Relaxed surfaces of Sr2BiVO6 (Cmc21)

Miller indices refer to the conventional cell with roughly a = 9.3 Å, b = 12.0 Å, c = 5.7 Å. A slab's termination, or an adsorbate's site, needn't be the most stable one. Unless it was free, the lattice is the bulk crystal's, which may come from another functional.

A (010) slab (4 Bi, 24 O, 8 Sr and 4 V atoms), relaxed in r2SCAN:
40
Lattice="5.715 0 0 0 9.4117 0 0 0 27.589" pbc="T T F"
O 3.755 1.411 7.963
O 3.755 8.001 7.963
O 1.372 0 8.619
V 3.098 0 8.602
Sr 5.641 1.738 9.451
Sr 5.641 7.674 9.451
Bi 2.824 4.706 9.681
O 3.789 0 10.246
O 1.402 3.362 10.667
O 4.252 3.378 10.678
O 4.252 6.033 10.678
O 1.402 6.05 10.667
O 0.879 0 11.478
Bi 5.657 4.706 11.73
Sr 2.851 1.812 12.039
Sr 2.851 7.599 12.039
V 0.275 0 13.087
O 4.278 0 13.173
O 0.975 1.389 13.802
O 3.833 3.317 13.787
O 3.833 6.095 13.787
O 0.975 8.022 13.802
O 1.421 4.706 14.416
V 3.133 4.706 14.502
Sr 5.708 2.894 15.55
Sr 5.708 6.518 15.55
Bi 2.8 0 15.859
O 3.737 4.706 16.112
O 1.394 1.327 16.911
O 4.26 1.344 16.922
O 1.394 8.084 16.911
O 4.26 8.068 16.922
O 0.932 4.706 17.343
Bi 5.682 0 17.908
Sr 2.783 2.968 18.138
Sr 2.783 6.444 18.138
V 0.24 4.706 18.987
O 4.229 4.706 18.97
O 0.897 3.295 19.626
O 0.897 6.117 19.626

A (130) slab (6 Bi, 36 O, 12 Sr and 6 V atoms), relaxed in r2SCAN:
60
Lattice="5.715 0 0 0 15.3985 0 0 0 25.8043" pbc="T T F"
O 3.713 0.223 7.852
O 1.364 9.034 7.914
Sr 2.811 11.026 7.964
Bi 2.831 3.867 8.197
O 4.282 5.438 8.552
O 1.512 5.459 8.73
O 4.365 9.441 8.834
O 3.822 12.967 8.756
O 1.383 14.455 8.925
V 3.096 14.538 8.956
Sr 5.634 1.06 9.225
Sr 2.89 7.354 9.213
V 0.346 9.484 9.197
O 0.906 11.09 9.505
O 1.356 2.959 9.603
O 4.212 2.998 9.652
Bi 5.663 4.694 10.001
O 0.793 8.489 10.5
Sr 5.67 13.168 10.501
O 3.74 15.068 10.48
Sr 2.783 2.264 11.514
O 3.714 6.904 11.499
O 0.862 0.268 11.62
Bi 2.735 10.669 11.979
O 4.222 12.296 12.34
O 1.371 12.322 12.397
O 3.728 4.313 12.569
O 1.361 5.841 12.69
V 3.068 5.879 12.71
Sr 5.675 7.901 12.819
Sr 2.817 14.267 12.986
V 0.211 0.89 13.094
O 4.219 0.929 13.115
O 0.871 2.456 13.236
O 4.228 9.847 13.407
O 1.364 9.872 13.464
Bi 5.592 11.499 13.825
O 3.719 6.501 14.184
Sr 5.641 4.505 14.29
O 0.856 15.265 14.305
O 0.883 7.1 15.324
Sr 2.812 9 15.303
O 3.65 13.679 15.305
Bi 2.805 2.076 15.803
O 1.355 3.772 16.153
O 4.213 3.81 16.202
O 3.763 11.078 16.3
Sr 2.777 5.71 16.58
V 3.204 12.684 16.607
Sr 0.033 14.814 16.592
V 0.239 7.631 16.848
O 4.24 7.714 16.879
O 0.965 9.201 17.048
O 1.507 12.727 16.971
O 4.369 1.311 17.075
O 1.424 1.332 17.253
Bi 5.688 2.902 17.607
Sr 5.668 11.142 17.84
O 4.221 13.134 17.89
O 0.856 6.547 17.952

A (110) slab (4 Bi, 24 O, 8 Sr and 4 V atoms), relaxed in r2SCAN:
40
Lattice="5.715 0 0 0 7.743 0 0 0 29.5216" pbc="T T F"
O 0.731 1.236 7.922
Sr 0.126 3.587 8.048
O 0.827 6.029 7.958
V 0.276 7.513 8.684
O 4.324 7.486 8.938
Sr 2.796 5.769 9.708
O 4.251 3.638 9.807
O 1.41 3.721 10
O 1.074 7.481 10.237
Bi 2.738 1.99 10.367
Bi 5.593 3.661 11.62
O 3.835 6.158 11.891
O 4.222 1.994 12.019
O 1.376 2.106 12.122
Sr 0.002 0.057 12.432
O 1.411 5.896 13.341
V 3.123 5.928 13.428
Sr 2.849 2.18 14.098
O 3.777 4.493 14.089
O 3.75 7.203 14.396
O 0.893 0.539 15.126
O 0.92 3.25 15.433
Sr 5.706 5.563 15.423
V 0.266 1.815 16.093
O 4.269 1.847 16.18
Sr 2.859 7.686 17.089
O 4.234 5.637 17.399
O 1.365 5.749 17.503
O 0.978 1.585 17.631
Bi 2.736 4.082 17.902
Bi 5.596 5.753 19.155
O 3.931 0.262 19.285
O 4.268 4.022 19.522
O 1.394 4.105 19.715
Sr 5.653 1.974 19.813
O 1.466 0.257 20.584
V 3.134 0.23 20.838
Sr 2.984 4.156 21.474
O 3.685 1.714 21.563
O 3.589 6.507 21.6

A (221) slab (8 Bi, 48 O, 16 Sr and 8 V atoms), relaxed in r2SCAN with the first 32 atoms held:
80
Lattice="7.743 0 0 2.023 13.6567 0 0 0 28.1505" pbc="T T F"
V 1.803 3.372 11.782
Sr 4.217 13.291 11.768
O 7.203 0.55 12.079
Sr 5.549 2.741 12.238
Bi 5.699 9.468 12.205
O 4.501 0.38 12.35
Sr 7.685 6.028 12.433
V 7.963 13.127 12.528
O 4.113 10.978 12.618
O 3.242 3.574 12.687
O 5.653 7.376 12.906
O 0.54 3.394 12.951
O 1.83 6.734 13.955
O 1.555 9.563 13.969
O 8.211 12.83 14.195
O 4.016 13.33 14.243
O 5.75 9.808 14.408
Sr 7.8 1.131 14.7
O 5.912 2.809 14.737
Bi 4.067 11.176 14.815
Sr 2.194 4.418 14.895
V 1.803 8.155 14.91
O 7.203 5.333 15.207
Bi 3.676 0.594 15.333
Sr 5.549 7.525 15.365
O 4.501 5.163 15.478
Sr 7.685 10.811 15.561
O 2.09 2.105 15.745
V 5.94 4.253 15.656
O 3.242 8.357 15.814
O 5.653 12.159 16.034
O 8.283 8.177 16.079
O 4.144 10.983 7.692
O 1.822 0.2 7.934
O 5.693 0.212 8.238
O 3.963 3.571 8.171
O 8.315 6.909 8.389
Sr 2.126 5.107 8.574
Sr 4.151 8.774 8.671
V 4.015 12.336 8.681
Bi 4.183 1.435 8.916
Bi 5.615 4.66 9.026
O 6.607 9.151 9.005
Sr 7.627 11.558 9.038
O 1.591 9.463 9.091
O 4.102 6.26 9.296
V 8.08 8.308 9.329
Sr 7.666 0.986 9.393
O 5.413 12.464 9.699
O 5.826 2.583 9.837
O 2.667 12.274 9.796
O 1.822 1.98 10.784
O 1.545 4.788 10.839
O 8.175 7.985 11.012
O 4.018 8.556 11.069
O 5.708 5.063 11.157
O 7.953 11.715 11.543
Sr 2.046 10.004 11.624
Bi 4.073 6.46 11.657
O 7.262 0.491 17.012
O 6.225 3.906 17.305
O 1.927 4.439 17.275
O 6.217 9.896 17.269
O 1.684 11.251 17.291
O 3.593 0.817 17.536
O 5.619 7.241 17.814
Bi 1.999 2.26 17.944
Sr 7.886 6.159 17.853
V 9.42 12.782 18.094
Bi 3.637 5.292 18.266
Sr 5.572 1.772 18.474
V 6.029 8.783 18.527
Sr 2.313 9.028 18.46
Sr 5.465 12.035 18.481
O 2.263 6.685 18.892
O 3.136 12.923 18.938
O 3.602 3.193 19.027
O 7.99 12.98 19.037
O 7.575 8.536 19.204
O 4.744 9.523 19.406
